Relaxed structures: Fm-3m Rb2Se(110) on P63mc ZnO(11-20)

2 cells of Rb2Se(110) on 3 of ZnO(11-20), with [1-10] along [1-100]; the film is strained by −0.9% and −2.4% in the plane and +1.5% along its normal. The learned potential PET-MAD placed the film on the substrate, for up to three pairs of terminations. DFT then relaxed up to 6 Å on each side of the interface, with the rest of the substrate held and the rest of the film rigid, and the same atoms of each slab alone.

The interface (84 O, 28 Rb, 14 Se and 84 Zn atoms), relaxed in r2SCAN+rVV10:
210
Lattice="0 5.5981 0 -15.6056 0 0 0 0 53.76" pbc="T T F"
O -12.363 0.98 6.697
O -7.161 0.98 6.697
O -1.959 0.98 6.697
O -14.964 4.628 6.7
O -9.762 4.628 6.7
O -4.56 4.628 6.7
Zn -10.541 0.711 6.943
Zn -5.339 0.711 6.943
Zn -0.137 0.711 6.943
Zn -13.14 4.895 6.945
Zn -7.938 4.895 6.945
Zn -2.737 4.895 6.945
O -14.975 1.843 8.319
O -9.773 1.843 8.319
O -4.571 1.843 8.319
Zn -13.005 1.911 8.268
Zn -7.803 1.911 8.268
Zn -2.601 1.911 8.268
Zn -10.404 3.692 8.266
Zn -5.202 3.692 8.266
Zn 0 3.692 8.266
O -12.373 3.761 8.318
O -7.171 3.761 8.318
O -1.97 3.761 8.318
O -12.387 0.95 9.915
Zn -10.413 0.916 9.949
O -7.186 0.95 9.915
Zn -5.211 0.916 9.949
O -1.984 0.95 9.915
Zn -0.009 0.916 9.949
O -14.988 4.651 9.916
O -9.786 4.651 9.916
O -4.584 4.651 9.916
Zn -13.013 4.683 9.951
Zn -7.811 4.683 9.951
Zn -2.61 4.683 9.951
O -14.978 1.866 11.538
Zn -13.003 1.866 11.538
O -9.776 1.866 11.538
Zn -7.801 1.866 11.538
O -4.574 1.866 11.538
Zn -2.599 1.866 11.538
Zn -15.604 3.732 11.538
O -12.377 3.732 11.538
Zn -10.402 3.732 11.538
O -7.175 3.732 11.538
Zn -5.2 3.732 11.538
O -1.974 3.732 11.538
Zn -15.604 0.933 13.154
O -12.377 0.933 13.154
Zn -10.402 0.933 13.154
O -7.175 0.933 13.154
Zn -5.2 0.933 13.154
O -1.974 0.933 13.154
O -14.978 4.665 13.154
Zn -13.003 4.665 13.154
O -9.776 4.665 13.154
Zn -7.801 4.665 13.154
O -4.574 4.665 13.154
Zn -2.599 4.665 13.154
O -14.978 1.866 14.77
Zn -13.003 1.866 14.77
O -9.776 1.866 14.77
Zn -7.801 1.866 14.77
O -4.574 1.866 14.77
Zn -2.599 1.866 14.77
Zn -15.604 3.732 14.77
O -12.377 3.732 14.77
Zn -10.402 3.732 14.77
O -7.175 3.732 14.77
Zn -5.2 3.732 14.77
O -1.974 3.732 14.77
Zn -15.604 0.933 16.386
O -12.377 0.933 16.386
Zn -10.402 0.933 16.386
O -7.175 0.933 16.386
Zn -5.2 0.933 16.386
O -1.974 0.933 16.386
O -14.978 4.665 16.386
Zn -13.003 4.665 16.386
O -9.776 4.665 16.386
Zn -7.801 4.665 16.386
O -4.574 4.665 16.386
Zn -2.599 4.665 16.386
O -14.978 1.866 18.002
Zn -13.003 1.866 18.002
O -9.776 1.866 18.002
Zn -7.801 1.866 18.002
O -4.574 1.866 18.002
Zn -2.599 1.866 18.002
Zn -15.604 3.732 18.002
O -12.377 3.732 18.002
Zn -10.402 3.732 18.002
O -7.175 3.732 18.002
Zn -5.2 3.732 18.002
O -1.974 3.732 18.002
Zn -15.604 0.933 19.618
O -12.377 0.933 19.618
Zn -10.402 0.933 19.618
O -7.175 0.933 19.618
Zn -5.2 0.933 19.618
O -1.974 0.933 19.618
O -14.978 4.665 19.618
Zn -13.003 4.665 19.618
O -9.776 4.665 19.618
Zn -7.801 4.665 19.618
O -4.574 4.665 19.618
Zn -2.599 4.665 19.618
O -14.978 1.866 21.234
Zn -13.003 1.866 21.234
O -9.776 1.866 21.234
Zn -7.801 1.866 21.234
O -4.574 1.866 21.234
Zn -2.599 1.866 21.234
Zn -15.604 3.732 21.234
O -12.377 3.732 21.234
Zn -10.402 3.732 21.234
O -7.175 3.732 21.234
Zn -5.2 3.732 21.234
O -1.974 3.732 21.234
Zn -10.428 0.923 22.837
O -7.167 0.916 22.82
Zn -5.193 0.902 22.831
O -1.965 0.933 22.843
O -14.969 4.681 22.82
Zn -12.995 4.695 22.832
O -9.768 4.663 22.843
Zn -2.625 4.674 22.838
Zn -15.593 0.943 22.857
O -12.398 0.971 22.883
O -4.596 4.625 22.884
Zn -7.79 4.654 22.858
O -4.563 1.81 24.44
Zn -7.824 1.872 24.377
Zn -2.595 1.898 24.424
Zn -10.398 3.696 24.424
Zn -0.021 3.723 24.377
O -12.366 3.785 24.44
O -9.793 1.819 24.466
O -14.991 1.863 24.486
Zn -13.005 1.924 24.529
O -7.189 3.732 24.486
Zn -5.202 3.671 24.529
O -1.99 3.775 24.465
Zn -5.193 0.8 26.036
O -7.167 0.951 26.002
O -14.97 4.643 26.002
Zn -12.996 4.793 26.037
Zn -10.429 0.802 26.076
Zn 0.001 0.877 26.117
O -1.981 1.037 26.106
O -9.783 4.556 26.107
Zn -7.801 4.717 26.118
Zn -2.626 4.791 26.077
O -12.379 1.063 26.181
O -4.577 4.53 26.182
Zn -7.867 2.24 27.238
Zn -0.064 3.353 27.237
Zn -10.701 3.282 27.35
Zn -2.898 2.309 27.352
O -4.629 1.72 27.6
O -9.642 1.762 27.605
O -1.839 3.83 27.605
O -12.432 3.87 27.599
O -14.959 1.717 27.754
O -7.155 3.876 27.754
Zn -13.027 1.986 27.943
Zn -5.224 3.604 27.943
Rb -2.085 0.255 29.624
Rb -9.888 5.331 29.623
Rb -6.254 0.673 29.746
Rb -14.055 4.912 29.749
Se -12.191 1.976 30.188
Se -4.389 3.61 30.189
Se -8.307 0.119 32.666
Rb -2.477 2.728 32.734
Rb -10.278 2.844 32.735
Se -0.505 5.453 32.667
Rb -14.209 2.603 32.794
Rb -6.406 2.97 32.793
Se -12.207 2.783 35.57
Se -4.404 2.783 35.57
Rb -14.18 5.584 35.567
Rb -10.239 5.584 35.568
Rb -6.377 5.584 35.567
Rb -2.437 5.584 35.568
Rb -14.141 2.785 38.436
Rb -10.278 2.785 38.436
Rb -6.338 2.785 38.436
Rb -2.476 2.785 38.436
Se -8.305 5.582 38.438
Se -0.502 5.582 38.438
Se -12.207 2.783 41.307
Se -4.404 2.783 41.307
Rb -14.18 5.584 41.305
Rb -10.239 5.584 41.305
Rb -6.377 5.584 41.305
Rb -2.437 5.584 41.305
Rb -14.153 2.787 44.124
Rb -10.267 2.789 44.13
Rb -6.35 2.787 44.124
Rb -2.464 2.789 44.13
Se -8.313 5.589 44.278
Se -0.51 5.589 44.278
Se -12.22 2.793 46.878
Se -4.418 2.793 46.878
Rb -14.1 5.595 47.088
Rb -10.34 5.591 47.072
Rb -6.297 5.595 47.088
Rb -2.538 5.591 47.072

The strained slab of Fm-3m Rb2Se(110) alone (28 Rb and 14 Se atoms), relaxed in r2SCAN+rVV10:
42
Lattice="0 5.5981 0 -15.6056 0 0 0 0 30.72" pbc="T T F"
Rb -14.152 5.577 6.717
Rb -10.408 5.573 6.737
Rb -6.351 5.59 6.718
Rb -2.606 5.587 6.736
Se -12.28 2.776 6.922
Se -4.479 2.792 6.922
Se -8.373 5.57 9.531
Se -0.57 5.581 9.53
Rb -14.23 2.779 9.67
Rb -10.314 2.769 9.662
Rb -6.427 2.77 9.671
Rb -2.512 2.785 9.662
Se -12.267 2.769 12.485
Se -4.464 2.769 12.485
Rb -14.24 5.57 12.483
Rb -10.3 5.57 12.483
Rb -6.438 5.57 12.483
Rb -2.497 5.57 12.483
Rb -14.201 2.771 15.352
Rb -10.339 2.771 15.351
Rb -6.399 2.771 15.352
Rb -2.536 2.771 15.351
Se -8.366 5.568 15.354
Se -0.563 5.568 15.354
Se -12.267 2.769 18.223
Se -4.464 2.769 18.223
Rb -14.24 5.57 18.22
Rb -10.3 5.57 18.221
Rb -6.438 5.57 18.22
Rb -2.497 5.57 18.221
Rb -14.213 2.774 21.039
Rb -10.328 2.775 21.046
Rb -6.411 2.774 21.039
Rb -2.525 2.775 21.046
Se -8.373 5.575 21.194
Se -0.571 5.575 21.194
Se -12.281 2.78 23.794
Se -4.478 2.78 23.794
Rb -14.161 5.582 24.003
Rb -10.401 5.577 23.988
Rb -6.358 5.582 24.003
Rb -2.598 5.577 23.988
